Relaxed surfaces of Mg3Si2 (P4/mbm)

Miller indices refer to the conventional cell with roughly a = 6.9 Å, c = 4.0 Å. A slab's termination, or an adsorbate's site, needn't be the most stable one. Unless it was free, the lattice is the bulk crystal's, which may come from another functional.

A (201) slab (24 Mg and 16 Si atoms), relaxed in r2SCAN:
40
Lattice="6.8845 0 0 0 10.5741 0 0 0 23.4087" pbc="T T F"
Si 5.94 1.428 7.13
Si 4.386 6.715 7.13
Mg 4.838 3.928 7.513
Mg 5.489 9.215 7.513
Mg 3.43 1.009 8.002
Mg 0.012 6.296 8.002
Si 0.827 0.294 8.224
Mg 1.089 3.144 8.198
Si 2.615 5.581 8.224
Mg 2.354 8.431 8.198
Si 6.103 4.444 9.864
Si 4.224 9.732 9.864
Mg 5.766 1.512 10.017
Mg 4.561 6.799 10.017
Mg 3.422 3.761 10.259
Mg 0.02 9.048 10.259
Mg 2.083 0.822 10.79
Mg 1.359 6.109 10.79
Si 0.831 3.293 11.095
Si 2.612 8.58 11.095
Si 4.273 2.167 12.313
Si 6.054 7.454 12.313
Mg 5.526 4.638 12.619
Mg 4.801 9.925 12.619
Mg 6.864 1.699 13.149
Mg 3.462 6.986 13.149
Mg 2.323 3.948 13.391
Mg 1.119 9.235 13.391
Si 2.661 1.015 13.545
Si 0.782 6.302 13.545
Mg 4.531 2.316 15.21
Si 4.27 5.166 15.185
Mg 5.796 7.603 15.21
Si 6.057 10.453 15.185
Mg 6.872 4.451 15.407
Mg 3.455 9.738 15.407
Mg 1.395 1.532 15.896
Mg 2.047 6.819 15.896
Si 2.498 4.032 16.278
Si 0.944 9.319 16.278

A (111) slab (24 Mg and 16 Si atoms), relaxed in r2SCAN:
40
Lattice="7.9687 0 0 2.0209 7.7082 0 0 0 26.7059" pbc="T T F"
Si 5.944 7.111 7.701
Mg 5.5 1.502 7.763
Mg 3.459 6.908 8.254
Si 7.982 1.296 8.424
Mg 8.303 6.366 8.601
Mg 2.701 2.019 8.822
Mg 5.277 4.729 8.807
Si 2.355 4.732 9.388
Mg 7.953 3.422 9.936
Si 6.647 0.709 10.344
Si 5.08 2.471 10.295
Mg 6.024 7.439 10.528
Si 3.673 5.921 10.985
Mg 1.032 0.759 11.668
Mg 2.995 3.259 11.827
Mg 8.875 6.012 11.772
Mg 5.885 4.566 11.9
Si 8.211 3.234 12.628
Mg 6.04 1.52 12.947
Si 6.665 6.742 13.35
Si 3.21 0.878 13.356
Mg 3.835 6.1 13.759
Si 1.664 4.385 14.078
Mg 3.99 3.054 14.806
Mg 1 1.608 14.934
Mg 6.88 4.361 14.879
Mg 8.843 6.861 15.038
Si 6.202 1.698 15.721
Mg 3.851 0.181 16.178
Si 4.794 5.149 16.411
Si 3.228 6.911 16.362
Mg 1.922 4.198 16.769
Si 7.52 2.888 17.318
Mg 4.598 2.89 17.899
Mg 7.174 5.601 17.884
Mg 1.572 1.254 18.105
Si 1.893 6.323 18.282
Mg 6.416 0.712 18.452
Mg 4.375 6.118 18.943
Si 3.931 0.509 19.004

A (211) slab (60 Mg and 40 Si atoms), relaxed in r2SCAN:
100
Lattice="10.5308 0 0 4.5876 14.7878 0 0 0 26.5337" pbc="T T F"
Mg 0.13 0.271 7.549
Si 4.021 3.019 7.974
Si 11.502 10.379 7.995
Mg 6.117 4.743 8.099
Si 10.921 4.882 8.062
Mg 13.618 12.046 8.093
Si 7.952 12.193 8.061
Mg 3.221 0.254 8.34
Mg 10.689 7.692 8.367
Mg 6.072 1.508 8.534
Mg 3.069 8.856 8.529
Mg 9.112 2.75 8.638
Si 8.775 5.542 8.586
Si 5.299 7.342 8.616
Mg 6.169 10.036 8.612
Si 5.766 12.84 8.553
Si 12.792 14.692 8.584
Mg 3.025 5.509 8.735
Mg 10.545 12.922 8.703
Mg 1.591 2.684 9.282
Mg 9.204 10.269 9.533
Mg 7.648 7.466 10.23
Si 5.302 5.86 10.51
Si 12.869 13.216 10.486
Mg 4.737 14.747 10.544
Si 4.896 0.112 10.579
Si 12.398 7.486 10.572
Mg 4.515 3.046 10.702
Mg 12.095 10.411 10.722
Mg 10.592 5.336 10.824
Mg 4.592 11.622 10.813
Mg 7.579 4.303 10.88
Mg 7.617 12.772 10.859
Si 2.727 0.818 11.128
Si 10.236 8.205 11.108
Si 9.886 2.682 11.221
Si 6.918 10.107 11.2
Mg 7.493 1.011 11.291
Mg 4.491 8.395 11.278
Mg 3.083 5.612 12.07
Mg 10.644 12.974 12.058
Mg 1.683 2.777 12.787
Mg 9.226 10.147 12.841
Si 6.824 8.562 12.912
Si 9.829 1.178 12.975
Si 6.388 2.966 12.975
Si 3.411 10.351 12.954
Mg 6.041 5.854 13.211
Mg 9.032 6.947 13.197
Mg 13.662 13.236 13.197
Mg 4.577 0.714 13.323
Mg 12.074 8.12 13.337
Mg 6.173 14.41 13.337
Si 4.229 3.602 13.559
Si 11.319 5.391 13.558
Si 11.794 11.006 13.58
Si 8.381 12.795 13.622
Mg 8.935 3.792 13.746
Mg 5.979 11.21 13.693
Mg 7.535 0.956 14.463
Mg 4.561 8.382 14.476
Mg 3.125 5.558 15.242
Si 11.262 3.887 15.313
Si 8.287 11.25 15.333
Mg 10.714 12.961 15.255
Si 7.89 5.751 15.406
Si 4.97 13.152 15.426
Mg 10.556 1.233 15.709
Mg 3.038 2.266 15.654
Mg 7.588 8.585 15.675
Mg 10.613 9.735 15.72
Mg 6.103 3.523 15.832
Mg 13.641 10.946 15.812
Si 5.316 0.709 16.023
Si 5.722 6.457 15.955
Mg 10.468 6.609 15.99
Si 12.867 8.14 16.047
Si 13.338 13.87 15.961
Mg 7.558 13.891 16.304
Mg 6.001 11.088 17
Mg 9.027 3.884 17.252
Mg 7.592 1.06 17.798
Mg 4.66 8.435 17.83
Si 1.843 1.027 17.948
Mg 1.506 3.819 17.896
Si 2.413 6.665 17.95
Mg 9.036 11.321 17.922
Si 9.906 14.014 17.917
Mg 4.546 5.061 18
Si 9.44 8.517 17.98
Mg 12.136 12.5 18.005
Mg 7.397 6.315 18.193
Mg 4.516 13.664 18.167
Mg 4.5 1.826 18.435
Mg 12.118 9.31 18.44
Si 10.227 1.687 18.471
Si 7.253 9.163 18.473
Si 3.703 10.977 18.538
Si 6.597 3.55 18.56
Mg 10.488 6.298 18.985

A (301) slab (36 Mg and 24 Si atoms), relaxed in r2SCAN:
60
Lattice="6.8845 0 0 0 13.8683 0 0 0 26.7068" pbc="T T F"
Si 4.305 10.762 7.188
Mg 2.512 12.659 7.849
Mg 6.879 10.753 8.017
Si 5.935 5.692 8.095
Mg 4.84 8.196 8.092
Si 2.59 9.826 8.478
Si 4.254 0.634 8.933
Mg 1.048 7.593 8.903
Mg 5.531 3.063 9.051
Mg 3.42 5.424 9.056
Si 0.807 4.844 9.464
Mg 6.865 13.749 9.583
Mg 2.27 2.466 9.852
Mg 4.563 11.547 9.911
Si 6.086 9.208 10.247
Si 2.651 13.649 10.502
Mg 1.334 11.061 10.784
Mg 5.696 6.395 10.949
Mg 3.419 8.664 10.872
Si 4.236 4.014 11.247
Si 0.803 8.295 11.676
Mg 4.711 1.199 11.796
Mg 0.004 3.624 11.877
Mg 2.167 5.881 11.89
Si 6.099 12.625 12.008
Si 2.593 3.155 12.649
Mg 1.193 0.705 12.67
Mg 3.434 12.289 12.786
Mg 5.656 9.876 12.933
Si 4.254 7.426 13.189
Si 0.811 11.833 13.518
Mg 2.214 9.383 13.774
Mg 6.876 6.969 13.921
Mg 4.635 4.685 14.036
Si 6.035 2.235 14.057
Si 2.657 6.633 14.699
Mg 3.446 1.766 14.83
Mg 5.61 13.377 14.816
Mg 1.269 4.191 14.911
Si 4.245 10.964 15.031
Si 0.794 1.376 15.46
Mg 6.861 10.594 15.835
Mg 2.253 12.864 15.758
Mg 4.776 8.198 15.923
Si 6.093 5.61 16.204
Si 2.644 10.05 16.46
Mg 1.12 7.711 16.796
Mg 5.712 2.924 16.855
Mg 3.423 5.509 17.124
Si 4.249 0.546 17.243
Mg 2.089 2.327 17.656
Mg 6.863 13.834 17.651
Si 0.812 4.756 17.774
Mg 4.49 11.665 17.804
Si 6.032 9.432 18.229
Mg 1.398 11.063 18.615
Si 2.493 13.567 18.612
Mg 3.436 8.505 18.69
Mg 5.954 6.599 18.858
Si 0.863 8.496 19.519
